Relaxed structures from a DFT study of P on C's site next to interstitial H in SiC (P63mc)

They can include metastable forms and reference structures, such as a clean host or a free molecule. Learned potentials proposed many of the starting structures, and made any amorphous part.

A periodic cell (C79HPSi80), relaxed in r2SCAN:
161
Lattice="-6.1558 10.6621 0 7.6947 -2.6655 -10.0771 -12.3115 -5.3311 0" pbc="T T T"
Si -6.153 -5.333 -10.07
Si -0.003 -5.329 -10.066
Si -4.616 -2.668 -10.075
Si -1.537 -2.668 -10.073
Si 1.539 -2.665 -10.075
Si -3.074 -0.001 -10.075
Si 3.082 0.002 -10.073
Si -4.618 2.668 -10.071
Si -1.543 2.664 -10.075
Si -3.085 5.332 -10.076
C -6.147 -5.338 -8.185
C -3.081 -5.279 -8.223
C -7.673 -2.701 -8.186
C -4.617 -2.66 -8.186
C -1.535 -2.66 -8.187
C 1.536 -2.66 -8.188
C 4.603 -2.666 -8.188
C -6.102 -0.002 -8.186
C -3.059 0.001 -8.187
C 0 -0.013 -8.19
C 3.081 0.003 -8.185
P -9.233 0.088 -8.177
C 1.517 2.628 -8.188
C -10.849 2.683 -8.232
C -7.619 2.69 -8.227
C -4.607 2.667 -8.183
C -1.543 2.661 -8.186
C -6.164 5.342 -8.182
C -3.101 5.333 -8.189
C -0.057 5.324 -8.191
Si -6.138 -3.587 -7.556
Si -0.001 -3.554 -7.56
Si -3.077 -3.544 -7.568
Si -4.58 -0.89 -7.555
Si -1.532 -0.894 -7.558
Si 1.543 -0.889 -7.56
Si 4.625 -0.887 -7.559
Si -0.018 1.748 -7.558
Si -6.143 1.781 -7.554
Si -3.078 1.776 -7.556
Si -4.637 4.448 -7.558
Si -1.583 4.44 -7.559
Si -3.088 7.111 -7.561
Si -0.016 7.109 -7.56
Si -4.582 -6.225 -7.544
Si -7.514 -0.988 -7.482
Si 3.079 1.773 -7.548
Si 1.356 4.343 -7.484
Si -7.729 4.448 -7.545
Si -9.235 2.188 -7.424
H -9.238 3.627 -6.888
C -7.699 -6.218 -5.663
C -6.157 -3.555 -5.658
C -3.082 -3.552 -5.67
C -9.235 -3.547 -5.657
C -4.611 -0.888 -5.659
C -1.539 -0.889 -5.665
C 1.538 -0.885 -5.666
C -12.312 1.773 -5.662
C -6.156 1.776 -5.655
C -3.08 1.776 -5.662
C -0.005 1.774 -5.665
C -4.618 4.444 -5.661
C -1.546 4.442 -5.665
C -6.155 7.114 -5.664
C -3.08 7.109 -5.666
C -10.801 -0.906 -5.623
C -7.669 -0.904 -5.621
C -9.235 1.783 -5.588
C -10.796 4.457 -5.637
C -7.677 4.46 -5.639
Si -1.545 -2.668 -5.05
Si -6.165 -5.327 -5.026
Si -7.688 -2.678 -5.017
Si -4.615 -2.667 -5.038
Si -9.234 -0.004 -5.034
Si -6.139 0.006 -5.017
Si -3.075 0 -5.038
Si -0.002 0 -5.046
Si 3.077 0.003 -5.046
Si 1.531 2.65 -5.017
Si -10.784 2.676 -5.006
Si -7.685 2.678 -5.006
Si -4.617 2.668 -5.037
Si -1.543 2.665 -5.04
Si -9.236 5.336 -5.032
Si -6.151 5.339 -5.036
Si -3.08 5.331 -5.046
Si -0.018 5.336 -5.021
Si -4.618 7.999 -5.049
Si -1.537 7.996 -5.048
C -9.233 -5.322 -3.161
C -3.08 0 -3.151
C -0.003 0.007 -3.163
C -13.843 2.663 -3.162
C -1.54 2.667 -3.155
C -6.157 5.33 -3.15
C -3.072 5.328 -3.16
C -7.706 7.992 -3.165
C -4.617 7.997 -3.156
C -10.775 -2.671 -3.139
C -7.694 -2.668 -3.14
C -4.62 -2.666 -3.148
C -12.316 0.002 -3.14
C -9.235 -0.007 -3.146
C -6.151 0.003 -3.137
C -10.779 2.668 -3.126
C -7.688 2.668 -3.127
C -4.615 2.667 -3.147
C -12.317 5.333 -3.139
C -9.236 5.333 -3.142
Si -15.37 3.564 -2.558
Si -4.614 6.201 -2.55
Si -6.177 8.893 -2.561
Si -10.774 -4.447 -2.517
Si -7.693 -4.44 -2.512
Si -12.316 -1.778 -2.516
Si -9.232 -1.78 -2.512
Si -6.155 -1.777 -2.512
Si -3.082 -1.777 -2.521
Si -13.852 0.891 -2.519
Si -10.772 0.886 -2.511
Si -7.694 0.887 -2.512
Si -4.614 0.891 -2.512
Si -1.543 0.892 -2.525
Si -12.313 3.558 -2.51
Si -9.233 3.556 -2.51
Si -6.151 3.555 -2.511
Si -3.075 3.553 -2.519
Si -10.775 6.22 -2.514
Si -7.696 6.219 -2.523
C -15.361 3.566 -0.676
C -4.615 6.194 -0.661
C -6.185 8.895 -0.679
C -10.773 -4.444 -0.624
C -12.316 -1.775 -0.629
C -9.23 -1.776 -0.627
C -6.157 -1.775 -0.621
C -13.85 0.89 -0.624
C -10.771 0.887 -0.619
C -7.695 0.887 -0.621
C -4.616 0.892 -0.62
C -1.546 0.893 -0.637
C -12.31 3.555 -0.617
C -9.231 3.554 -0.619
C -6.153 3.554 -0.618
C -3.075 3.555 -0.624
C -13.845 6.225 -0.627
C -10.773 6.22 -0.62
C -7.696 6.218 -0.625
C -9.238 8.885 -0.625
Si -4.617 8.002 -0.246
Si -10.774 -2.654 -0.006
Si -15.382 -0.003 -0.004
Si -3.079 0.002 0.001
Si -0.013 0.004 -0.015
Si -13.843 2.663 -0.003
Si -7.694 2.662 0
Si -15.379 5.338 -0.011
Si -6.162 5.328 -0.005
Si -7.706 7.992 -0.009
